Relaxed point defects in Ca3Ti2O7 (Cmc21)

Each is one defect in a periodic cell, named by the atoms that it adds and removes. Nearby atoms may have rearranged, and its site needn't be the most stable one. Unless it was free, the lattice is the bulk crystal's, which may come from another functional.

V in place of one Ti atom (Ca24O56Ti15V, atomic moments summing to 0.9 μB), loosely relaxed in r2SCAN:
96
Lattice="0 0 10.9018 9.6924 2.7029 5.4509 0 10.8114 5.4509" pbc="T T T"
Ca 0.005 4.074 2.727
O 3.765 1.063 2.859
V 1.895 1.362 2.948
O 0.07 1.706 2.987
O 1.629 5.21 4.077
O 2.144 2.509 4.5
Ca 0.012 1.311 5.426
Ca 0.012 6.73 5.448
O 5.857 1.682 5.547
O 3.83 4.383 5.546
Ti 1.926 4.033 5.665
O 0 9.076 5.748
Ti 1.931 9.464 5.677
Ca 3.62 1.304 5.833
Ca 6.055 3.995 5.826
Ca 3.625 6.697 5.856
O 8.062 2.919 6.798
O 1.628 5.604 6.805
O 1.652 10.996 6.82
O 2.164 2.907 7.223
O 7.535 5.609 7.235
O 2.177 8.295 7.214
Ca 0.005 4.087 8.168
Ca 0.012 9.497 8.176
O 5.863 3.696 8.271
O 3.837 6.398 8.275
O 5.851 9.152 8.281
Ti 1.93 1.354 8.394
Ti 7.718 4.041 8.393
Ti 1.935 6.752 8.394
Ti 7.775 9.472 8.4
Ca 3.624 4.091 8.592
Ca 6.058 6.832 8.568
Ca 3.608 9.533 8.565
O 8.063 2.495 9.519
O 1.633 5.195 9.529
O 8.057 7.903 9.525
O 1.633 10.61 9.548
O 2.167 2.493 9.943
O 7.55 5.181 9.937
O 2.169 7.898 9.939
O 7.529 10.6 9.957
Ca 0.013 1.321 10.905
Ca 0.006 6.726 10.89
O 5.857 1.696 11.01
O 3.833 4.386 11.008
O 5.861 7.079 10.984
O 3.831 9.804 10.986
Ti 1.929 4.041 11.138
Ti 7.766 6.751 11.123
Ti 1.929 9.457 11.11
Ti 7.767 12.154 11.125
O 9.686 6.366 11.191
Ca 3.617 1.321 11.326
Ca 6.061 4.016 11.323
Ca 3.629 6.706 11.3
Ca 6.052 9.405 11.298
O 8.064 2.917 12.247
O 8.055 8.313 12.249
O 1.628 5.616 12.252
O 1.627 11.009 12.269
O 2.156 2.916 12.666
O 7.512 5.615 12.674
O 2.173 8.317 12.668
O 7.522 11.024 12.678
Ca 0.009 9.493 13.614
O 5.86 3.704 13.736
O 3.832 6.404 13.722
O 5.858 9.122 13.722
O 3.827 11.819 13.72
Ti 7.772 4.059 13.85
Ti 1.936 6.76 13.849
Ti 7.767 9.466 13.848
O 9.688 4.441 13.925
O 9.687 9.843 13.915
Ca 3.625 4.076 14.033
Ca 6.055 6.805 14.042
Ca 3.63 9.502 14.037
Ca 6.047 12.179 14.051
O 8.054 2.49 14.975
O 8.055 7.901 14.984
O 1.631 10.608 14.991
O 7.522 5.198 15.4
O 2.179 7.907 15.393
O 7.513 10.601 15.401
O 5.858 7.087 16.471
O 3.835 9.816 16.462
O 9.687 6.372 16.648
Ti 7.767 6.75 16.577
O 9.688 11.776 16.634
Ti 7.764 12.16 16.581
Ca 6.054 9.408 16.766
O 8.054 8.318 17.709
O 7.525 11.034 18.131
O 9.689 9.853 19.37
Ca 6.043 12.203 19.497

V in place of one Ti atom (Ca54O126Ti35V, charge +1), relaxed in r2SCAN:
216
Lattice="9.6924 8.1086 5.4509 -9.6924 8.1086 5.4509 0 0 16.3528" pbc="T T T"
O 0.072 1.714 2.991
Ca -3.635 4.121 3.124
Ca 3.619 4.102 3.102
O -1.638 5.205 4.077
O 1.625 5.183 4.067
O 2.144 2.454 4.437
O -2.142 2.485 4.484
Ca -0.014 6.752 5.448
Ca -0.03 1.32 5.468
O -3.831 4.378 5.543
O 3.817 4.364 5.52
O -5.863 7.11 5.575
O 5.858 7.094 5.56
O 0.004 3.658 5.722
Ti -1.931 4.06 5.674
Ti 1.911 4.092 5.691
Ti -7.765 6.759 5.681
Ti 7.762 6.754 5.673
Ca -3.636 6.713 5.855
Ca 3.636 6.711 5.857
O -1.634 5.61 6.799
O 1.628 5.61 6.786
O -8.048 8.333 6.841
O 8.06 8.328 6.805
O -2.167 2.914 7.218
O 2.165 2.907 7.196
O -2.165 8.326 7.227
O 2.167 8.318 7.227
Ca -0.015 4.074 8.183
Ca -0.005 9.488 8.178
O -3.84 6.438 8.27
O 3.824 6.408 8.266
O 5.854 9.111 8.277
O -5.932 9.166 8.295
O -3.835 11.825 8.286
O 3.83 11.828 8.288
Ti -1.93 6.769 8.404
Ti 1.929 6.769 8.42
Ti 7.703 9.448 8.394
V -7.806 9.475 8.441
Ti -1.928 12.167 8.402
Ti 1.924 12.17 8.406
O -0.005 1.731 8.455
O 0.001 7.14 8.458
O 0 12.55 8.473
Ca -3.639 4.113 8.583
Ca 3.626 4.091 8.593
Ca -6.073 6.82 8.565
Ca 6.047 6.771 8.588
Ca -3.645 9.508 8.588
Ca 3.623 9.516 8.59
O -1.642 5.203 9.523
O 1.626 5.199 9.518
O 8.067 7.913 9.517
O -8.049 7.969 9.476
O -1.638 10.602 9.525
O 1.632 10.608 9.531
O -2.172 2.497 9.947
O 2.16 2.499 9.938
O -2.165 7.898 9.95
O 2.17 7.897 9.951
O -2.161 13.308 9.953
O 2.168 13.318 9.953
Ca -0.007 1.33 10.899
Ca -0.009 6.731 10.902
Ca -0.002 12.149 10.905
O -3.84 4.398 11.003
O 3.825 4.398 11.001
O -5.868 7.131 10.965
O 5.861 7.105 10.989
O -3.834 9.794 10.998
O 3.828 9.795 11.003
Ti -1.937 4.058 11.128
Ti 1.921 4.058 11.129
Ti 7.758 6.755 11.127
Ti -1.927 9.459 11.128
Ti 1.924 9.462 11.134
O -0.005 3.677 11.185
Ti -7.746 6.735 11.162
O 0 9.075 11.191
O 0.002 14.502 11.198
Ca -3.645 6.718 11.313
Ca 3.636 6.714 11.326
Ca -6.062 9.434 11.318
Ca 6.056 9.425 11.321
Ca -3.639 12.113 11.303
Ca 3.632 12.114 11.307
O -8.059 8.327 12.229
O -1.636 11.021 12.25
O -1.64 5.615 12.254
O 1.629 5.618 12.254
O 8.049 8.316 12.253
O 1.63 11.022 12.254
O -2.171 2.916 12.672
O 2.159 2.919 12.672
O -2.168 8.321 12.675
O 2.166 8.322 12.679
O -2.159 13.73 12.674
O 2.157 13.728 12.673
Ca -0.008 4.083 13.62
Ca -0.004 9.483 13.632
Ca -0.009 14.89 13.623
O -3.836 6.421 13.735
O 3.826 6.415 13.743
O -5.865 9.125 13.727
O 5.855 9.122 13.729
O -3.836 11.838 13.726
O 3.828 11.828 13.731
Ti -1.928 12.165 13.848
O -0.004 1.738 13.915
Ti -1.934 6.765 13.854
Ti 1.923 6.765 13.853
O -0.002 7.135 13.919
Ti -7.771 9.462 13.853
Ti 7.754 9.466 13.86
Ti 1.925 12.167 13.851
O -0.002 12.548 13.917
Ca -3.64 4.102 14.035
Ca 3.631 4.095 14.046
Ca 6.057 6.801 14.041
Ca -3.638 9.513 14.035
Ca 3.633 9.509 14.046
Ca -6.054 6.806 14.063
O -1.636 5.199 14.984
O 1.632 5.193 14.991
O -8.062 7.902 14.97
O 8.053 7.906 14.98
O -1.637 10.608 14.976
O 1.632 10.615 14.984
O -2.164 2.5 15.399
O 2.154 2.497 15.404
O -2.168 7.901 15.402
O 2.156 7.898 15.403
O -2.167 13.31 15.397
O 2.169 13.332 15.389
Ca 0.001 1.325 16.355
Ca -0.007 6.738 16.357
Ca -0.009 12.146 16.351
O -3.835 4.386 16.471
O 3.818 4.368 16.495
O -5.865 7.1 16.458
O 5.856 7.089 16.459
O -3.835 9.802 16.452
O 3.826 9.791 16.461
Ti -1.935 4.057 16.575
Ti 1.904 4.052 16.571
Ti -7.77 6.753 16.584
Ti 7.761 6.756 16.582
O -0.005 9.08 16.643
Ti -1.933 9.463 16.578
Ti 1.919 9.457 16.58
O 0.011 14.511 16.613
O -0.006 3.666 16.657
Ca -3.639 6.716 16.769
Ca 3.628 6.704 16.763
Ca -6.063 9.42 16.764
Ca 6.053 9.412 16.767
Ca -3.638 12.118 16.764
Ca 3.629 12.1 16.751
O -1.64 5.614 17.709
O 1.626 5.597 17.716
O -8.064 8.319 17.706
O 8.054 8.318 17.706
O -1.636 11.024 17.703
O 1.629 11.026 17.703
O -2.158 2.907 18.133
O 2.135 2.858 18.141
O -2.171 8.325 18.127
O 2.156 8.315 18.126
O -2.156 13.732 18.118
O 2.18 13.738 18.117
Ca -0.018 4.087 19.078
Ca -0.01 9.484 19.076
Ca -0.013 14.899 19.08
O -3.838 6.433 19.19
O 3.824 6.425 19.187
O -5.868 9.135 19.183
O 5.858 9.129 19.196
O -3.832 11.84 19.185
O 3.824 11.827 19.177
Ti -1.934 6.773 19.305
Ti 1.921 6.765 19.307
Ti -7.772 9.467 19.3
Ti 7.765 9.468 19.303
Ti 1.924 12.148 19.316
Ti -1.926 12.168 19.306
O -0.005 7.141 19.368
O 0.004 12.556 19.36
Ca -6.063 6.815 19.493
Ca 6.054 6.807 19.486
Ca -3.642 9.514 19.493
Ca 3.631 9.502 19.486
O -8.062 7.914 20.443
O 8.054 7.906 20.433
O -1.636 10.611 20.43
O 1.629 10.603 20.427
O -2.161 13.309 20.85
O -2.164 7.907 20.854
O 2.155 7.892 20.858
O 2.165 13.305 20.85
Ca -0.003 12.144 21.804
O -3.837 9.801 21.919
O 3.827 9.796 21.904
Ti -1.933 9.467 22.035
Ti 1.923 9.455 22.038
O -0.002 9.086 22.097
O -0.001 14.488 22.094
Ca -6.079 9.432 22.229
Ca 6.054 9.412 22.178
Ca -3.635 12.123 22.218
Ca 3.629 12.116 22.222
O -1.633 11.027 23.154
O 1.634 11.021 23.159
O -2.166 13.726 23.579
O 2.164 13.728 23.579
Ca -0.003 14.897 24.531

V in place of one Ti atom (Ca24O56Ti15V, charge +1), loosely relaxed in HSE06:
96
Lattice="0 0 10.9018 9.6924 2.7029 5.4509 0 10.8114 5.4509" pbc="T T T"
O 3.76 1.071 2.817
V 1.878 1.372 3.046
O 0.104 1.702 2.961
O 1.637 5.19 4.065
O 2.157 2.434 4.425
O 5.868 1.675 5.538
O 3.805 4.353 5.509
O 0.015 3.658 5.702
Ti 1.913 4.11 5.734
O 0.002 9.1 5.734
Ti 1.932 9.477 5.699
Ca 6.047 3.993 5.795
Ca 3.645 1.316 5.883
Ca 3.641 6.707 5.866
O 8.044 2.914 6.798
O 1.638 5.595 6.788
O 1.661 11.001 6.805
O 2.17 2.905 7.194
O 7.536 5.603 7.221
O 2.173 8.3 7.217
Ca 9.674 6.778 8.186
O 5.857 3.69 8.269
O 3.824 6.395 8.268
O 5.864 9.168 8.276
Ti 1.931 1.344 8.416
O -0.001 1.714 8.447
Ti 7.667 4.03 8.396
Ti 1.947 6.791 8.441
Ti 7.771 9.466 8.41
O 0.013 7.116 8.455
Ca 3.617 4.092 8.61
Ca 6.054 6.839 8.56
Ca 3.618 9.562 8.554
O 1.653 10.685 9.45
O 8.055 2.514 9.512
O 1.653 5.205 9.543
O 8.042 7.915 9.523
O 2.159 2.496 9.929
O 7.557 5.182 9.916
O 2.191 7.916 9.932
O 7.541 10.603 9.945
Ca 0.013 1.325 10.939
Ca 9.674 9.472 10.925
O 5.877 1.675 11.003
Ca 9.647 4.023 10.951
O 3.824 4.353 11.031
O 5.874 7.075 10.98
O 3.817 9.832 10.953
Ti 1.908 4.049 11.14
Ti 7.76 6.757 11.13
O 0.028 9.11 11.142
Ti 7.756 12.161 11.136
Ti 1.958 9.436 11.204
Ca 6.063 4.005 11.327
Ca 3.638 6.665 11.308
Ca 6.047 9.413 11.297
Ca 3.606 1.32 11.35
O 8.053 8.295 12.247
O 1.643 11.021 12.223
O 8.046 2.896 12.252
O 1.64 5.602 12.258
O 2.137 2.875 12.673
O 7.528 5.607 12.653
O 2.191 8.333 12.66
O 7.538 11.016 12.665
Ca 9.676 12.182 13.631
O 5.868 3.711 13.737
O 3.821 6.422 13.719
Ca 9.678 6.771 13.666
O 5.873 9.13 13.72
O 3.819 11.822 13.72
Ti 7.764 4.052 13.866
Ti 1.934 6.727 13.889
O 0.01 7.137 13.9
Ti 7.765 9.457 13.859
Ca 3.625 4.087 13.996
Ca 6.057 6.802 14.025
Ca 3.645 9.502 14.075
Ca 6.048 12.156 14.05
O 8.038 2.503 14.98
O 8.04 7.907 14.982
O 1.645 10.607 14.971
O 7.526 5.206 15.381
O 2.171 7.893 15.392
O 7.535 10.601 15.388
Ca 9.678 9.442 16.376
O 5.866 7.085 16.461
O 3.83 9.795 16.458
O 9.688 6.381 16.633
Ti 7.75 6.754 16.587
Ti 7.761 12.162 16.589
Ca 6.062 9.418 16.764
O 8.039 8.305 17.708
O 7.557 11.029 18.114
Ca 9.676 12.187 19.109
Ca 6.049 12.201 19.476

V in place of one Ti atom (Ca24O56Ti15V, atomic moments summing to 0.9 μB), relaxed in HSE06:
96
Lattice="0 0 10.9018 9.6924 2.7029 5.4509 0 10.8114 5.4509" pbc="T T T"
Ca 0.007 4.075 2.737
O 3.751 1.059 2.852
V 1.898 1.359 2.948
O 0.081 1.697 2.987
O 1.637 5.216 4.081
O 2.148 2.504 4.499
Ca 0.014 1.317 5.446
O 5.868 1.681 5.542
Ca 0.009 6.732 5.46
O 3.822 4.382 5.551
Ti 1.929 4.031 5.669
O -0.001 9.082 5.741
Ti 1.934 9.465 5.682
Ca 3.621 1.298 5.841
Ca 6.057 3.993 5.825
Ca 3.625 6.696 5.855
O 8.055 2.912 6.798
O 1.637 5.599 6.804
O 1.654 10.995 6.811
O 2.161 2.908 7.221
O 7.542 5.607 7.227
O 2.172 8.298 7.209
Ca 0.004 4.081 8.18
Ca 0.009 9.487 8.184
O 5.874 3.703 8.271
O 3.825 6.407 8.276
O 5.858 9.152 8.279
Ti 1.932 1.353 8.401
Ti 7.716 4.039 8.398
Ti 1.934 6.75 8.398
Ti 7.773 9.469 8.405
Ca 3.621 4.099 8.589
Ca 6.059 6.833 8.566
Ca 3.604 9.526 8.571
O 8.057 2.502 9.518
O 1.639 5.204 9.53
O 8.048 7.907 9.524
O 1.637 10.608 9.543
O 2.165 2.497 9.939
O 7.556 5.183 9.93
O 2.164 7.899 9.935
O 7.529 10.602 9.949
Ca 0.011 1.325 10.911
Ca 0.004 6.73 10.903
O 5.866 1.694 11.007
O 3.824 4.387 11.002
O 5.872 7.077 10.983
O 3.82 9.799 10.991
Ti 1.931 4.046 11.143
Ti 7.765 6.754 11.128
Ti 1.929 9.46 11.116
Ti 7.766 12.154 11.129
O 9.685 6.376 11.187
Ca 3.614 1.315 11.317
Ca 6.061 4.013 11.322
Ca 3.63 6.704 11.3
Ca 6.054 9.402 11.299
O 8.055 2.91 12.247
O 1.637 5.612 12.252
O 8.046 8.306 12.25
O 1.636 11.006 12.267
O 2.16 2.921 12.663
O 7.513 5.612 12.665
O 2.169 8.315 12.661
O 7.522 11.02 12.67
Ca 0.009 9.488 13.627
O 5.868 3.706 13.735
O 3.823 6.412 13.723
O 5.865 9.123 13.722
O 3.82 11.827 13.723
Ti 7.769 4.055 13.855
O 9.686 4.431 13.919
Ti 1.939 6.762 13.854
Ti 7.764 9.464 13.854
O 9.685 9.834 13.912
Ca 3.625 4.087 14.038
Ca 6.056 6.806 14.04
Ca 3.627 9.508 14.033
Ca 6.051 12.182 14.047
O 8.048 2.496 14.976
O 8.046 7.905 14.983
O 1.638 10.612 14.988
O 7.523 5.2 15.392
O 2.177 7.907 15.386
O 7.514 10.604 15.393
O 5.869 7.083 16.468
O 3.826 9.81 16.459
O 9.688 6.379 16.642
Ti 7.767 6.751 16.58
O 9.686 11.782 16.634
Ti 7.761 12.161 16.586
Ca 6.057 9.404 16.762
O 8.044 8.312 17.708
O 7.526 11.03 18.123
O 9.687 9.844 19.366
Ca 6.052 12.208 19.493

V in place of one Ti atom (Ca24O56Ti15V, charge -1, atomic moments summing to 1.8 μB), loosely relaxed in HSE06:
96
Lattice="0 0 10.9018 9.6924 2.7029 5.4509 0 10.8114 5.4509" pbc="T T T"
Ca 0.017 4.072 2.725
V 1.914 1.357 2.942
O 1.632 5.209 4.083
O 2.155 2.542 4.55
Ca 0.026 1.329 5.43
Ca 0.012 6.715 5.445
O 5.869 1.689 5.544
O 3.833 4.409 5.565
Ti 1.943 4.021 5.666
Ti 1.927 9.474 5.675
Ca 3.628 1.28 5.806
Ca 6.056 3.999 5.874
Ca 3.624 6.707 5.86
O 8.05 2.905 6.791
O 1.628 5.623 6.815
O 1.64 10.967 6.766
O 2.16 2.92 7.242
O 7.51 5.621 7.222
O 2.179 8.307 7.214
Ca 0.01 4.084 8.175
Ca 0.014 9.499 8.174
O 5.86 3.713 8.275
O 3.823 6.412 8.284
O 5.865 9.117 8.267
O 3.868 11.855 8.314
Ti 1.947 1.352 8.394
Ti 7.777 4.064 8.402
Ti 1.932 6.752 8.387
Ti 7.765 9.463 8.401
O 9.649 4.434 8.458
Ca 3.631 4.105 8.588
Ca 6.049 6.811 8.59
Ca 3.62 9.56 8.561
O 8.05 2.494 9.527
O 1.633 5.2 9.526
O 8.05 7.898 9.524
O 1.625 10.589 9.563
O 2.189 2.48 9.948
O 2.155 7.893 9.946
O 7.51 10.596 9.943
O 7.512 5.197 9.955
Ca 0.014 1.324 10.906
Ca 0.009 6.724 10.894
O 5.864 1.694 11.005
O 3.827 4.399 10.998
O 5.863 7.093 11.003
O 3.822 9.785 10.995
Ti 1.94 4.041 11.141
Ti 7.765 6.748 11.131
Ti 1.919 9.457 11.1
Ti 7.767 12.155 11.129
O 9.675 6.388 11.208
O 9.683 11.76 11.185
Ca 6.058 4.004 11.317
Ca 3.623 6.71 11.302
Ca 6.053 9.401 11.307
Ca 3.628 1.3 11.377
O 8.061 2.911 12.247
O 1.628 5.611 12.246
O 8.045 8.324 12.25
O 1.629 11.012 12.261
O 2.16 2.933 12.653
O 7.52 5.62 12.678
O 2.169 8.308 12.67
O 7.51 11.025 12.672
Ca 0.012 9.481 13.615
O 5.876 3.72 13.726
O 3.825 6.394 13.716
O 5.861 9.117 13.723
O 3.824 11.817 13.697
Ti 7.761 9.465 13.847
Ti 7.775 4.058 13.856
O 9.691 4.44 13.928
Ti 1.94 6.758 13.853
O 9.679 9.849 13.921
Ca 3.63 4.062 14.047
Ca 6.053 6.802 14.036
Ca 3.624 9.509 14.029
Ca 6.05 12.223 14.034
O 8.061 2.494 14.974
O 8.049 7.905 14.976
O 1.634 10.598 14.966
O 7.516 5.191 15.401
O 2.179 7.89 15.38
O 7.507 10.604 15.394
O 5.865 7.093 16.444
O 3.831 9.799 16.438
O 9.684 6.37 16.634
Ti 7.764 6.751 16.578
O 9.68 11.767 16.649
Ti 7.76 12.159 16.576
Ca 6.056 9.403 16.758
O 8.052 8.311 17.698
O 7.518 11.019 18.119
O 9.683 9.837 19.368
Ca 6.065 12.217 19.488

V in place of one Ti atom (Ca24O56Ti15V, charge -2, atomic moments summing to 2.7 μB), loosely relaxed in HSE06:
96
Lattice="0 0 10.9018 9.6924 2.7029 5.4509 0 10.8114 5.4509" pbc="T T T"
Ca 0.031 4.082 2.713
V 1.899 1.366 2.94
O 1.628 5.201 4.074
O 2.153 2.545 4.553
Ca 0.036 1.324 5.421
Ca 0.02 6.712 5.435
O 5.871 1.7 5.548
O 3.839 4.424 5.571
Ti 1.948 4.009 5.657
Ti 1.929 9.486 5.681
Ca 3.627 1.259 5.767
Ca 6.051 4.002 5.894
Ca 3.626 6.716 5.865
O 8.054 2.903 6.792
O 1.622 5.636 6.804
O 1.632 10.962 6.763
O 2.155 2.926 7.249
O 7.476 5.627 7.217
O 2.186 8.319 7.226
Ca 0.018 4.086 8.169
Ca 0.022 9.512 8.16
O 5.842 3.698 8.271
O 3.824 6.414 8.274
O 5.864 9.083 8.268
O 3.947 11.837 8.307
Ti 1.959 1.351 8.388
Ti 7.797 4.085 8.404
Ti 1.933 6.747 8.386
Ti 7.758 9.466 8.396
O 9.601 4.451 8.473
Ca 3.631 4.11 8.585
Ca 6.04 6.798 8.613
Ca 3.626 9.596 8.571
O 8.047 2.478 9.535
O 1.617 5.201 9.503
O 8.052 7.889 9.521
O 1.609 10.543 9.588
O 7.505 10.594 9.94
O 2.206 2.469 9.951
O 7.478 5.2 9.967
O 2.145 7.864 9.961
Ca 0.026 1.323 10.896
Ca 0.015 6.709 10.881
O 5.861 1.697 11.006
O 3.841 4.438 10.964
O 5.864 7.112 11.019
O 3.827 9.762 11.011
Ti 7.771 6.747 11.127
Ti 1.9 9.459 11.073
Ti 7.768 12.159 11.13
Ti 1.965 4.037 11.152
O 9.668 6.382 11.212
O 9.675 11.749 11.186
Ca 6.049 4.002 11.316
Ca 3.627 6.731 11.317
Ca 6.05 9.41 11.312
Ca 3.632 1.297 11.435
O 1.623 5.628 12.233
O 8.05 8.332 12.245
O 8.06 2.908 12.252
O 1.619 11.012 12.261
O 2.182 2.973 12.633
O 7.525 5.627 12.684
O 2.171 8.303 12.692
O 7.501 11.028 12.673
Ca 0.022 9.474 13.614
O 5.88 3.735 13.721
O 3.829 6.373 13.718
O 5.862 9.106 13.718
O 3.826 11.806 13.667
Ti 1.947 6.764 13.85
Ti 7.764 9.467 13.845
Ti 7.782 4.063 13.853
O 9.688 4.45 13.936
O 9.67 9.869 13.918
Ca 6.048 6.796 14.042
Ca 3.624 9.509 14.024
Ca 6.041 12.232 14.036
Ca 3.635 4.04 14.07
O 8.073 2.499 14.977
O 8.053 7.903 14.967
O 1.631 10.593 14.957
O 7.512 5.187 15.406
O 2.179 7.878 15.389
O 7.497 10.597 15.396
O 5.863 7.11 16.428
O 3.836 9.803 16.428
O 9.675 6.368 16.634
Ti 7.769 6.747 16.578
Ti 7.762 12.157 16.562
O 9.664 11.739 16.678
Ca 6.05 9.408 16.763
O 8.056 8.31 17.694
O 7.503 11.005 18.119
O 9.676 9.829 19.376
Ca 6.082 12.23 19.485
